Relaxed structures from a DFT study of Se on Mo's site at the coherent twin boundary on (112) in Mo (Im-3m)

They can include metastable forms and reference structures, such as a clean host or a free molecule. Learned potentials proposed many of the starting structures, and made any amorphous part.

A guest at one site (Mo167Se), relaxed in r2SCAN with the slip held:
168
Lattice="0 -8.9119 0 8.1861 4.4559 0 0 0 36.1514" pbc="T T T"
Mo 0.905 -6.684 1.235
Mo 3.637 -6.684 1.236
Mo 0.908 -2.228 1.235
Mo 3.638 -2.228 1.234
Mo 6.364 -2.228 1.233
Mo 6.363 2.228 1.235
Mo 2.727 -4.456 2.52
Mo 5.46 -4.452 2.52
Mo 2.727 0 2.52
Mo 5.46 -0.004 2.52
Mo 8.184 0.001 2.523
Mo 8.184 4.455 2.523
Mo 1.816 -6.684 3.804
Mo 1.827 -2.228 3.813
Mo 4.551 -2.228 3.82
Mo 7.286 -2.228 3.816
Mo 4.553 2.228 3.819
Mo 7.28 2.228 3.808
Mo 0.92 -4.452 5.09
Mo 3.654 -4.455 5.081
Mo 6.38 -4.451 5.097
Mo 0.92 -0.004 5.09
Mo 3.654 -0.001 5.081
Mo 6.38 -0.005 5.097
Mo 2.746 -6.684 6.337
Mo 0.014 -6.684 6.409
Mo 2.719 -2.228 6.386
Mo 5.452 -2.228 6.38
Mo 5.463 2.228 6.375
Mo 8.185 2.228 6.378
Mo 1.815 -4.452 7.617
Mo 4.543 -4.461 7.632
Mo 7.253 -4.482 7.635
Mo 1.815 -0.004 7.617
Mo 4.543 0.005 7.632
Mo 7.253 0.026 7.635
Se 0.9 -6.684 8.986
Mo 3.62 -6.684 8.986
Mo 0.89 -2.228 8.986
Mo 3.648 -2.228 8.986
Mo 6.337 -2.228 8.986
Mo 6.333 2.228 8.986
Mo 4.543 -4.461 10.34
Mo 7.253 -4.482 10.337
Mo 4.543 0.005 10.34
Mo 7.253 0.026 10.337
Mo 1.815 -4.452 10.355
Mo 1.815 -0.004 10.355
Mo 0.014 -6.684 11.563
Mo 2.746 -6.684 11.635
Mo 2.719 -2.228 11.586
Mo 5.452 -2.228 11.592
Mo 5.463 2.228 11.597
Mo 8.185 2.228 11.594
Mo 0.92 -4.452 12.881
Mo 3.654 -4.455 12.891
Mo 6.38 -4.451 12.875
Mo 0.92 -0.004 12.881
Mo 3.654 -0.001 12.891
Mo 6.38 -0.005 12.875
Mo 1.816 -6.684 14.168
Mo 1.827 -2.228 14.159
Mo 4.551 -2.228 14.152
Mo 7.286 -2.228 14.156
Mo 4.553 2.228 14.153
Mo 7.28 2.228 14.164
Mo 8.184 0.001 15.449
Mo 8.184 4.455 15.449
Mo 2.727 -4.456 15.452
Mo 5.46 -4.452 15.452
Mo 2.727 0 15.452
Mo 5.46 -0.004 15.452
Mo 0.905 -6.684 16.737
Mo 3.637 -6.684 16.736
Mo 0.908 -2.228 16.737
Mo 3.638 -2.228 16.738
Mo 6.364 -2.228 16.739
Mo 6.363 2.228 16.736
Mo 1.818 -4.456 18.022
Mo 4.546 -4.457 18.022
Mo 7.276 -4.455 18.022
Mo 1.818 0 18.022
Mo 4.546 0.001 18.022
Mo 7.276 -0.001 18.022
Mo 0 -6.684 19.306
Mo 2.728 -6.684 19.307
Mo -0.001 -2.228 19.305
Mo 2.729 -2.228 19.307
Mo 5.458 -2.228 19.306
Mo 5.457 2.228 19.308
Mo 0.91 -4.455 20.594
Mo 3.639 -4.455 20.594
Mo 6.368 -4.456 20.594
Mo 0.91 0 20.594
Mo 3.639 -0.001 20.594
Mo 6.368 0.001 20.594
Mo 1.815 -6.684 21.884
Mo 1.813 -2.228 21.885
Mo 4.544 -2.228 21.884
Mo 7.272 -2.228 21.884
Mo 4.543 2.228 21.884
Mo 7.272 2.228 21.885
Mo 2.72 -4.456 23.164
Mo 5.449 -4.456 23.164
Mo 8.178 -4.456 23.164
Mo 2.72 0 23.164
Mo 5.449 0 23.164
Mo 8.178 0 23.164
Mo 0.917 -6.684 24.452
Mo 3.646 -6.684 24.451
Mo 0.918 -2.228 24.451
Mo 3.646 -2.228 24.45
Mo 6.375 -2.228 24.451
Mo 6.375 2.228 24.451
Mo 1.818 -4.456 25.705
Mo 4.546 -4.455 25.705
Mo 7.275 -4.456 25.705
Mo 1.818 0 25.705
Mo 4.546 -0.001 25.705
Mo 7.275 0 25.705
Mo 0.018 -6.684 27.062
Mo 2.746 -6.684 27.062
Mo 0.016 -2.228 27.062
Mo 2.745 -2.228 27.062
Mo 5.474 -2.228 27.062
Mo 5.475 2.228 27.062
Mo 1.818 -4.456 28.418
Mo 4.546 -4.455 28.418
Mo 7.275 -4.456 28.418
Mo 1.818 0 28.418
Mo 4.546 -0.001 28.418
Mo 7.275 0 28.418
Mo 0.917 -6.684 29.672
Mo 3.646 -6.684 29.672
Mo 0.918 -2.228 29.672
Mo 3.646 -2.228 29.673
Mo 6.375 -2.228 29.672
Mo 6.375 2.228 29.672
Mo 2.72 -4.456 30.959
Mo 5.449 -4.456 30.959
Mo 8.178 -4.456 30.96
Mo 2.72 0 30.959
Mo 5.449 0 30.959
Mo 8.178 0 30.96
Mo 1.815 -6.684 32.239
Mo 1.813 -2.228 32.239
Mo 4.544 -2.228 32.24
Mo 7.272 -2.228 32.239
Mo 4.543 2.228 32.24
Mo 7.272 2.228 32.239
Mo 0.91 -4.455 33.53
Mo 3.639 -4.455 33.529
Mo 6.368 -4.456 33.529
Mo 0.91 0 33.53
Mo 3.639 -0.001 33.529
Mo 6.368 0.001 33.529
Mo 0 -6.684 34.817
Mo 2.728 -6.684 34.817
Mo -0.001 -2.228 34.818
Mo 2.729 -2.228 34.816
Mo 5.458 -2.228 34.817
Mo 5.457 2.228 34.815
Mo 1.818 -4.456 36.102
Mo 4.546 -4.457 36.101
Mo 7.276 -4.455 36.101
Mo 1.818 0 36.102
Mo 4.546 0.001 36.101
Mo 7.276 -0.001 36.101

A guest at one site (Mo167Se), relaxed in r2SCAN with the slip held:
168
Lattice="0 -8.9119 0 8.1861 4.4559 0 0 0 36.1514" pbc="T T T"
Mo 0.908 -6.684 1.238
Mo 3.639 -6.685 1.236
Mo 0.908 -2.228 1.238
Mo 3.639 -2.227 1.236
Mo 6.371 -2.229 1.24
Mo 6.371 2.229 1.24
Mo 0 -4.456 2.52
Mo 2.728 -4.456 2.523
Mo 5.455 -4.456 2.528
Mo 0.005 0 2.52
Mo 2.726 0 2.51
Mo 5.455 0 2.536
Mo 1.825 -6.677 3.816
Mo 1.825 -2.235 3.816
Mo 4.555 -2.229 3.806
Mo 7.279 -2.228 3.814
Mo 4.555 2.229 3.806
Mo 7.279 2.228 3.814
Mo 0.916 -4.456 5.091
Mo 3.643 -4.456 5.091
Mo 6.366 -4.456 5.085
Mo 0.913 0 5.089
Mo 3.666 0 5.068
Mo 6.402 0 5.104
Mo 2.722 -6.676 6.376
Mo 2.722 -2.236 6.376
Mo 5.437 -2.222 6.381
Mo 8.158 -2.227 6.39
Mo 5.437 2.222 6.381
Mo 8.158 2.227 6.39
Mo 1.816 -4.456 7.624
Mo 4.575 -4.456 7.618
Mo 7.241 -4.456 7.618
Se 1.841 0 7.596
Mo 4.539 0 7.623
Mo 7.261 0 7.636
Mo 0.883 -6.668 8.994
Mo 3.646 -6.633 9.006
Mo 3.646 -2.279 9.006
Mo 0.883 -2.244 8.994
Mo 6.351 -2.224 8.999
Mo 6.351 2.224 8.999
Mo 1.808 -4.456 10.336
Mo 4.537 -4.456 10.33
Mo 1.84 0 10.282
Mo 4.576 0 10.341
Mo 7.303 0 10.347
Mo 7.274 -4.456 10.357
Mo 0 -6.69 11.59
Mo 2.731 -6.688 11.599
Mo 0 -2.222 11.59
Mo 2.731 -2.224 11.599
Mo 5.462 -2.224 11.605
Mo 5.462 2.224 11.605
Mo 0.924 -4.456 12.881
Mo 3.644 -4.456 12.872
Mo 6.371 -4.456 12.885
Mo 0.923 0 12.855
Mo 3.642 0 12.863
Mo 6.382 0 12.884
Mo 1.827 -6.685 14.156
Mo 1.827 -2.227 14.156
Mo 4.555 -2.224 14.163
Mo 7.287 -2.232 14.162
Mo 4.555 2.224 14.163
Mo 7.287 2.232 14.162
Mo 5.455 -4.456 15.447
Mo 2.723 0 15.448
Mo 5.454 0 15.445
Mo 0 -4.456 15.451
Mo 2.729 -4.456 15.452
Mo 0 0 15.451
Mo 0.908 -6.684 16.738
Mo 3.637 -6.685 16.736
Mo 0.908 -2.228 16.738
Mo 3.637 -2.227 16.736
Mo 6.367 -2.227 16.739
Mo 6.367 2.227 16.739
Mo 1.818 -4.456 18.02
Mo 4.547 -4.456 18.023
Mo 7.274 -4.456 18.02
Mo 1.82 0 18.02
Mo 4.545 0 18.021
Mo 7.273 0 18.021
Mo 0 -6.684 19.307
Mo 2.728 -6.684 19.307
Mo 0 -2.228 19.307
Mo 2.728 -2.228 19.307
Mo 5.455 -2.229 19.307
Mo 5.455 2.229 19.307
Mo 0.908 -4.456 20.593
Mo 3.637 -4.456 20.593
Mo 6.367 -4.456 20.594
Mo 0.908 0 20.593
Mo 3.638 0 20.593
Mo 6.366 0 20.593
Mo 1.813 -6.684 21.884
Mo 1.813 -2.228 21.884
Mo 4.541 -2.228 21.884
Mo 7.269 -2.228 21.884
Mo 4.541 2.228 21.884
Mo 7.269 2.228 21.884
Mo 2.716 -4.456 23.164
Mo 5.445 -4.456 23.163
Mo 8.174 -4.456 23.163
Mo 2.716 0 23.164
Mo 5.445 0 23.164
Mo 8.174 0 23.164
Mo 0.913 -6.684 24.451
Mo 3.642 -6.684 24.451
Mo 0.913 -2.228 24.451
Mo 3.642 -2.228 24.451
Mo 6.371 -2.228 24.451
Mo 6.371 2.228 24.451
Mo 1.813 -4.456 25.705
Mo 4.541 -4.456 25.705
Mo 7.27 -4.456 25.705
Mo 1.812 0 25.705
Mo 4.541 0 25.705
Mo 7.269 0 25.706
Mo 0.011 -6.684 27.061
Mo 2.739 -6.684 27.062
Mo 0.011 -2.228 27.061
Mo 2.739 -2.228 27.062
Mo 5.47 -2.228 27.062
Mo 5.47 2.228 27.062
Mo 1.816 -4.456 28.417
Mo 4.545 -4.456 28.418
Mo 7.272 -4.456 28.418
Mo 1.815 0 28.419
Mo 4.547 0 28.417
Mo 7.274 0 28.419
Mo 0.917 -6.684 29.673
Mo 3.646 -6.684 29.673
Mo 0.917 -2.228 29.673
Mo 3.646 -2.228 29.673
Mo 6.375 -2.229 29.674
Mo 6.375 2.229 29.674
Mo 2.721 -4.456 30.961
Mo 5.45 -4.456 30.961
Mo 8.179 -4.456 30.962
Mo 2.722 0 30.959
Mo 5.45 0 30.961
Mo 8.179 0 30.961
Mo 1.817 -6.683 32.24
Mo 1.817 -2.228 32.24
Mo 4.546 -2.228 32.241
Mo 7.273 -2.228 32.24
Mo 4.546 2.228 32.241
Mo 7.273 2.228 32.24
Mo 0.912 -4.456 33.532
Mo 3.641 -4.456 33.529
Mo 6.372 -4.456 33.531
Mo 0.913 0 33.528
Mo 3.64 0 33.531
Mo 6.37 0 33.53
Mo 0.003 -6.684 34.818
Mo 2.731 -6.685 34.819
Mo 0.003 -2.228 34.818
Mo 2.731 -2.227 34.819
Mo 5.458 -2.227 34.817
Mo 5.458 2.227 34.817
Mo 1.822 -4.456 36.103
Mo 4.55 -4.456 36.103
Mo 7.277 -4.456 36.101
Mo 1.821 0 36.107
Mo 4.55 0 36.103
Mo 7.276 0 36.104

A guest at one site (Mo167Se), relaxed in r2SCAN with the slip held:
168
Lattice="0 -8.9119 0 8.1861 4.4559 0 0 0 36.1514" pbc="T T T"
Mo 0.905 -6.684 1.224
Mo 3.626 -6.684 1.249
Mo 0.906 -2.228 1.236
Mo 3.631 -2.228 1.243
Mo 6.368 -2.228 1.245
Mo 6.362 2.228 1.232
Mo 2.734 -4.459 2.512
Mo 5.453 -4.46 2.516
Mo 0.003 -4.447 2.518
Mo 0.003 -0.009 2.518
Mo 2.734 0.003 2.512
Mo 5.453 0.004 2.516
Mo 1.836 -6.684 3.803
Mo 1.827 -2.228 3.82
Mo 4.549 -2.228 3.811
Mo 7.273 -2.228 3.779
Mo 4.575 2.228 3.822
Mo 7.278 2.228 3.807
Mo 3.65 -4.455 5.091
Mo 6.372 -4.467 5.082
Mo 0.935 -4.434 5.073
Mo 0.935 -0.022 5.073
Mo 3.65 -0.001 5.091
Mo 6.372 0.011 5.082
Mo 2.754 -6.684 6.375
Mo 0.002 -2.228 6.381
Mo 2.743 -2.228 6.378
Mo 5.452 -2.228 6.375
Se 8.185 -2.228 6.414
Mo 5.451 2.228 6.388
Mo 4.58 -4.452 7.641
Mo 7.292 -4.468 7.622
Mo 1.856 -4.438 7.634
Mo 1.856 -0.018 7.634
Mo 4.58 -0.004 7.641
Mo 7.292 0.012 7.622
Mo 0.916 -6.684 8.981
Mo 3.629 -6.684 8.998
Mo 0.9 -2.228 8.995
Mo 3.6 -2.228 8.988
Mo 6.308 -2.228 9.045
Mo 6.367 2.228 8.978
Mo 1.813 -4.46 10.345
Mo 4.534 -4.472 10.349
Mo 7.273 -4.454 10.329
Mo 1.813 0.004 10.345
Mo 4.534 0.017 10.349
Mo 7.273 -0.002 10.329
Mo 2.709 -6.684 11.599
Mo 2.716 -2.228 11.598
Mo 5.453 -2.228 11.571
Mo 8.178 -2.228 11.593
Mo 5.45 2.228 11.6
Mo 8.168 2.228 11.591
Mo 0.912 -4.457 12.88
Mo 3.644 -4.453 12.885
Mo 6.372 -4.453 12.88
Mo 0.912 0.001 12.88
Mo 3.644 -0.003 12.885
Mo 6.372 -0.003 12.88
Mo 1.819 -6.684 14.162
Mo 1.818 -2.228 14.163
Mo 4.546 -2.228 14.168
Mo 7.274 -2.228 14.158
Mo 4.546 2.228 14.161
Mo 7.278 2.228 14.163
Mo 2.724 -4.457 15.452
Mo 5.455 -4.456 15.452
Mo 8.182 -4.456 15.453
Mo 2.724 0.001 15.452
Mo 5.455 0 15.452
Mo 8.182 0 15.453
Mo 0.907 -6.684 16.739
Mo 3.637 -6.684 16.738
Mo 0.909 -2.228 16.738
Mo 3.638 -2.228 16.736
Mo 6.366 -2.228 16.739
Mo 6.364 2.228 16.738
Mo 1.82 -4.455 18.022
Mo 4.548 -4.456 18.023
Mo 7.278 -4.456 18.023
Mo 1.82 -0.001 18.022
Mo 4.548 0 18.023
Mo 7.278 0 18.023
Mo 0.003 -6.684 19.307
Mo 2.731 -6.684 19.308
Mo 0.002 -2.228 19.307
Mo 2.73 -2.228 19.309
Mo 5.459 -2.228 19.306
Mo 5.46 2.228 19.307
Mo 0.913 -4.456 20.594
Mo 3.643 -4.456 20.595
Mo 6.371 -4.456 20.594
Mo 0.913 0 20.594
Mo 3.643 0 20.595
Mo 6.371 0 20.594
Mo 1.819 -6.684 21.884
Mo 1.819 -2.228 21.883
Mo 4.548 -2.228 21.885
Mo 7.276 -2.228 21.885
Mo 4.548 2.228 21.885
Mo 7.276 2.228 21.885
Mo 2.725 -4.456 23.163
Mo 5.454 -4.456 23.164
Mo 8.183 -4.456 23.164
Mo 2.725 0 23.163
Mo 5.454 0 23.164
Mo 8.183 0 23.164
Mo 3.651 -6.684 24.45
Mo 3.651 -2.228 24.45
Mo 0.922 -6.684 24.451
Mo 0.922 -2.228 24.451
Mo 6.38 -2.228 24.451
Mo 6.38 2.228 24.451
Mo 1.824 -4.456 25.705
Mo 4.552 -4.456 25.705
Mo 7.281 -4.456 25.706
Mo 1.824 0 25.705
Mo 4.552 0 25.705
Mo 7.281 0 25.706
Mo 0.017 -6.684 27.06
Mo 2.747 -6.684 27.06
Mo 0.019 -2.228 27.06
Mo 2.747 -2.228 27.06
Mo 5.475 -2.228 27.06
Mo 5.476 2.228 27.061
Mo 1.81 -4.457 28.416
Mo 4.54 -4.456 28.419
Mo 7.267 -4.455 28.418
Mo 1.81 0.001 28.416
Mo 4.54 0 28.419
Mo 7.267 -0.001 28.418
Mo 0.912 -6.684 29.672
Mo 3.64 -6.684 29.672
Mo 0.91 -2.228 29.671
Mo 3.638 -2.228 29.672
Mo 6.368 -2.228 29.673
Mo 6.368 2.228 29.671
Mo 2.714 -4.455 30.959
Mo 5.441 -4.456 30.959
Mo 8.171 -4.457 30.958
Mo 2.714 -0.001 30.959
Mo 5.441 0 30.959
Mo 8.171 0.001 30.958
Mo 1.806 -6.684 32.238
Mo 1.807 -2.228 32.238
Mo 4.539 -2.228 32.241
Mo 7.265 -2.228 32.235
Mo 4.536 2.228 32.238
Mo 7.263 2.228 32.239
Mo 0.903 -4.457 33.528
Mo 3.63 -4.457 33.527
Mo 6.362 -4.456 33.527
Mo 0.903 0.001 33.528
Mo 3.63 0.001 33.527
Mo 6.362 0 33.527
Mo 2.723 -6.684 34.817
Mo 2.724 -2.228 34.814
Mo 5.448 -2.228 34.811
Mo 8.178 -2.228 34.819
Mo 5.447 2.228 34.818
Mo 8.181 2.228 34.816
Mo 1.815 -4.457 36.098
Mo 4.548 -4.454 36.101
Mo 7.271 -4.454 36.102
Mo 1.815 0.001 36.098
Mo 4.548 -0.002 36.101
Mo 7.271 -0.002 36.102

A guest at one site (Mo167Se), relaxed in r2SCAN with the slip held:
168
Lattice="0 -8.9119 0 8.1861 4.4559 0 0 0 36.1514" pbc="T T T"
Se 0.909 -6.684 1.224
Mo 3.654 -6.684 1.233
Mo 0.909 -2.228 1.235
Mo 3.649 -2.228 1.23
Mo 6.352 -2.228 1.231
Mo 6.353 2.228 1.235
Mo 5.461 -4.456 2.522
Mo 2.743 -4.445 2.529
Mo 2.743 -0.011 2.529
Mo 5.461 0 2.522
Mo 8.176 0.019 2.525
Mo 8.176 4.437 2.525
Mo 1.825 -6.684 3.822
Mo 1.827 -2.228 3.812
Mo 4.529 -2.228 3.8
Mo 7.267 -2.228 3.827
Mo 4.558 2.228 3.809
Mo 7.281 2.228 3.799
Mo 0.914 -4.451 5.087
Mo 3.647 -4.453 5.093
Mo 6.371 -4.455 5.094
Mo 0.914 -0.005 5.087
Mo 3.647 -0.003 5.093
Mo 6.371 -0.001 5.094
Mo 2.719 -6.684 6.364
Mo 2.723 -2.228 6.378
Mo 5.458 -2.228 6.361
Mo 8.178 -2.228 6.382
Mo 5.455 2.228 6.365
Mo 8.178 2.228 6.371
Mo 1.821 -4.459 7.626
Mo 4.548 -4.458 7.627
Mo 7.279 -4.456 7.632
Mo 1.821 0.003 7.626
Mo 4.548 0.002 7.627
Mo 7.279 0 7.632
Mo 0.901 -6.684 8.982
Mo 3.63 -6.684 8.988
Mo 0.896 -2.228 8.987
Mo 3.627 -2.228 8.98
Mo 6.355 -2.228 8.982
Mo 6.353 2.228 8.988
Mo 1.824 -4.454 10.341
Mo 4.554 -4.455 10.343
Mo 7.281 -4.456 10.343
Mo 1.824 -0.002 10.341
Mo 4.554 -0.001 10.343
Mo 7.281 0 10.343
Mo 2.722 -6.684 11.593
Mo 2.724 -2.228 11.595
Mo 5.451 -2.228 11.595
Mo 8.181 -2.228 11.596
Mo 5.452 2.228 11.596
Mo 8.181 2.228 11.596
Mo 0.92 -4.455 12.882
Mo 3.649 -4.456 12.882
Mo 6.377 -4.456 12.883
Mo 0.92 0 12.882
Mo 3.649 0 12.882
Mo 6.377 0 12.883
Mo 1.824 -6.684 14.161
Mo 1.825 -2.228 14.162
Mo 4.553 -2.228 14.161
Mo 7.282 -2.228 14.161
Mo 4.553 2.228 14.161
Mo 7.282 2.228 14.161
Mo 0 -4.456 15.453
Mo 2.728 -4.456 15.453
Mo 5.456 -4.456 15.452
Mo 0 0 15.453
Mo 2.728 0 15.453
Mo 5.456 0 15.452
Mo 0.909 -6.684 16.739
Mo 3.638 -6.684 16.739
Mo 0.909 -2.228 16.739
Mo 3.637 -2.228 16.739
Mo 6.366 -2.228 16.739
Mo 6.367 2.228 16.739
Mo 1.819 -4.456 18.024
Mo 4.548 -4.456 18.024
Mo 7.277 -4.456 18.024
Mo 1.819 0 18.024
Mo 4.548 0 18.024
Mo 7.277 0 18.024
Mo 0 -6.684 19.308
Mo 2.729 -6.684 19.308
Mo 0.001 -2.228 19.308
Mo 2.73 -2.228 19.308
Mo 5.458 -2.228 19.308
Mo 5.458 2.228 19.308
Mo 0.911 -4.456 20.595
Mo 3.639 -4.456 20.595
Mo 6.368 -4.456 20.595
Mo 0.911 0 20.595
Mo 3.639 0 20.595
Mo 6.368 0 20.595
Mo 1.815 -6.684 21.886
Mo 1.814 -2.228 21.886
Mo 4.543 -2.228 21.886
Mo 7.272 -2.228 21.886
Mo 4.543 2.228 21.886
Mo 7.272 2.228 21.886
Mo 2.718 -4.456 23.165
Mo 5.447 -4.456 23.164
Mo 8.176 -4.456 23.165
Mo 2.718 0 23.165
Mo 5.447 0 23.164
Mo 8.176 0 23.165
Mo 0.914 -6.684 24.453
Mo 3.643 -6.684 24.452
Mo 0.914 -2.228 24.453
Mo 3.643 -2.228 24.453
Mo 6.372 -2.228 24.453
Mo 6.373 2.228 24.452
Mo 1.814 -4.455 25.706
Mo 4.542 -4.456 25.705
Mo 7.27 -4.456 25.706
Mo 1.814 -0.001 25.706
Mo 4.542 0 25.705
Mo 7.27 0 25.706
Mo 0.011 -6.684 27.061
Mo 2.738 -6.684 27.061
Mo 0.011 -2.228 27.065
Mo 2.742 -2.228 27.063
Mo 5.47 -2.228 27.065
Mo 5.468 2.228 27.062
Mo 1.815 -4.457 28.419
Mo 4.544 -4.458 28.416
Mo 7.274 -4.456 28.418
Mo 1.815 0.001 28.419
Mo 4.544 0.002 28.416
Mo 7.274 0 28.418
Mo 0.914 -6.684 29.677
Mo 3.645 -6.684 29.676
Mo 0.918 -2.228 29.675
Mo 3.646 -2.228 29.672
Mo 6.371 -2.228 29.669
Mo 6.371 2.228 29.676
Mo 2.722 -4.457 30.958
Mo 5.453 -4.454 30.962
Mo 8.178 -4.455 30.961
Mo 2.722 0.001 30.958
Mo 5.453 -0.002 30.962
Mo 8.178 -0.001 30.961
Mo 1.814 -6.684 32.23
Mo 1.818 -2.228 32.244
Mo 4.541 -2.228 32.248
Mo 7.277 -2.228 32.249
Mo 7.274 2.228 32.237
Mo 4.539 2.228 32.252
Mo 0.915 -4.451 33.531
Mo 3.645 -4.457 33.523
Mo 6.367 -4.459 33.524
Mo 0.915 -0.005 33.531
Mo 3.645 0.001 33.523
Mo 6.367 0.004 33.524
Mo 2.744 -6.684 34.799
Mo 2.728 -2.228 34.826
Mo 5.452 -2.228 34.817
Mo 8.182 -2.228 34.8
Mo 5.479 2.228 34.824
Mo 8.184 2.228 34.812
Mo 4.543 -4.456 36.097
Mo 7.262 -4.468 36.093
Mo 1.827 -4.437 36.093
Mo 1.827 -0.018 36.093
Mo 4.543 0 36.097
Mo 7.262 0.012 36.093

A guest at one site (Mo167Se), relaxed in r2SCAN with the slip held:
168
Lattice="0 -8.9119 0 8.1861 4.4559 0 0 0 36.1514" pbc="T T T"
Mo 0.9 -6.664 1.24
Mo 3.652 -6.672 1.241
Mo 0.9 -2.248 1.24
Mo 3.652 -2.24 1.241
Mo 6.371 -2.228 1.234
Mo 6.371 2.228 1.234
Mo 0 -4.456 2.508
Mo 2.731 -4.456 2.523
Mo 5.433 -4.456 2.511
Mo 8.17 -4.456 2.537
Mo 2.73 0 2.533
Mo 5.461 0 2.517
Mo 1.818 -6.68 3.807
Mo 1.818 -2.232 3.807
Mo 4.553 -2.23 3.813
Mo 7.274 -2.229 3.815
Mo 4.553 2.23 3.813
Mo 7.274 2.229 3.815
Mo 0.914 -4.456 5.083
Mo 3.644 -4.456 5.089
Mo 6.381 -4.456 5.075
Mo 0.918 0 5.094
Mo 3.645 0 5.078
Mo 6.377 0 5.079
Mo 2.721 -6.684 6.373
Mo 2.721 -2.228 6.373
Mo 5.446 -2.228 6.372
Mo 8.177 -2.229 6.377
Mo 5.446 2.228 6.372
Mo 8.177 2.229 6.377
Mo 1.82 -4.456 7.629
Mo 4.554 -4.456 7.626
Mo 7.279 -4.456 7.627
Mo 1.828 0 7.622
Mo 4.551 0 7.634
Mo 7.275 0 7.631
Mo 0.9 -6.685 8.986
Mo 3.627 -6.683 8.987
Mo 0.9 -2.227 8.986
Mo 3.627 -2.228 8.987
Mo 6.358 -2.228 8.987
Mo 6.358 2.228 8.987
Mo 1.828 -4.456 10.343
Mo 4.555 -4.456 10.341
Mo 7.283 -4.456 10.342
Mo 1.827 0 10.342
Mo 4.557 0 10.342
Mo 7.287 0 10.343
Mo 2.726 -6.685 11.595
Mo 2.726 -2.227 11.595
Mo 5.454 -2.228 11.596
Mo 8.182 -2.227 11.596
Mo 5.454 2.228 11.596
Mo 8.182 2.227 11.596
Mo 0.921 -4.456 12.883
Mo 3.65 -4.456 12.883
Mo 6.379 -4.456 12.883
Mo 0.921 0 12.882
Mo 3.65 0 12.883
Mo 6.378 0 12.883
Mo 1.825 -6.684 14.162
Mo 1.825 -2.228 14.162
Mo 4.554 -2.228 14.162
Mo 7.283 -2.228 14.162
Mo 4.554 2.228 14.162
Mo 7.283 2.228 14.162
Mo 0 -4.456 15.453
Mo 2.728 -4.456 15.453
Mo 5.457 -4.456 15.453
Mo -0.001 0 15.453
Mo 2.728 0 15.453
Mo 5.457 0 15.453
Mo 0.909 -6.684 16.739
Mo 3.638 -6.684 16.739
Mo 0.909 -2.228 16.739
Mo 3.638 -2.228 16.739
Mo 6.367 -2.228 16.74
Mo 6.367 2.228 16.74
Mo 1.819 -4.456 18.024
Mo 4.548 -4.456 18.024
Mo 7.276 -4.456 18.024
Mo 1.819 0 18.024
Mo 4.548 0 18.024
Mo 7.277 0 18.024
Mo 0 -6.684 19.308
Mo 2.729 -6.684 19.308
Mo 0 -2.228 19.308
Mo 2.729 -2.228 19.308
Mo 5.458 -2.228 19.308
Mo 5.458 2.228 19.308
Mo 0.91 -4.456 20.595
Mo 3.639 -4.456 20.595
Mo 6.367 -4.456 20.595
Mo 0.91 0 20.595
Mo 3.639 0 20.595
Mo 6.368 0 20.595
Mo 1.813 -6.684 21.886
Mo 1.813 -2.228 21.886
Mo 4.542 -2.228 21.886
Mo 7.27 -2.228 21.886
Mo 4.542 2.228 21.886
Mo 7.27 2.228 21.886
Mo 2.717 -4.456 23.164
Mo 5.446 -4.456 23.164
Mo 8.175 -4.456 23.164
Mo 2.717 0 23.165
Mo 5.445 0 23.165
Mo 8.174 0 23.165
Mo 0.912 -6.685 24.452
Mo 3.642 -6.683 24.452
Mo 0.912 -2.227 24.452
Mo 3.642 -2.229 24.452
Mo 6.37 -2.228 24.452
Mo 6.37 2.228 24.452
Mo 1.81 -4.456 25.704
Mo 4.537 -4.456 25.705
Mo 7.268 -4.456 25.706
Mo 1.812 0 25.706
Mo 4.541 0 25.705
Mo 7.27 0 25.707
Mo 0.011 -6.683 27.061
Mo 2.739 -6.685 27.062
Mo 0.011 -2.228 27.061
Mo 2.739 -2.227 27.062
Mo 5.467 -2.228 27.06
Mo 5.467 2.228 27.06
Mo 1.819 -4.456 28.419
Mo 4.549 -4.456 28.417
Mo 7.273 -4.456 28.414
Mo 1.811 0 28.426
Mo 4.545 0 28.42
Mo 7.271 0 28.422
Mo 0.917 -6.684 29.675
Mo 3.647 -6.685 29.67
Mo 0.917 -2.228 29.675
Mo 3.647 -2.227 29.67
Mo 6.379 -2.228 29.675
Mo 6.379 2.228 29.675
Mo 2.724 -4.456 30.964
Mo 5.447 -4.456 30.968
Mo 8.179 -4.456 30.97
Mo 2.72 0 30.953
Mo 5.443 0 30.973
Mo 8.181 0 30.959
Mo 1.82 -6.68 32.241
Mo 1.82 -2.232 32.241
Mo 4.55 -2.227 32.233
Mo 7.272 -2.226 32.234
Mo 4.55 2.227 32.233
Mo 7.272 2.226 32.234
Mo 0.907 -4.456 33.525
Mo 3.639 -4.456 33.539
Mo 6.363 -4.456 33.53
Mo 0.909 0 33.515
Mo 3.655 0 33.511
Mo 6.391 0 33.537
Mo 2.738 -6.664 34.808
Mo 2.738 -2.248 34.808
Mo 5.454 -2.228 34.814
Mo 8.172 -2.216 34.807
Mo 5.454 2.228 34.814
Mo 8.172 2.216 34.807
Mo 1.819 -4.456 36.1
Mo 4.559 -4.456 36.097
Mo 7.262 -4.456 36.1
Se 1.819 0 36.1
Mo 4.562 0 36.099
Mo 7.265 0 36.102
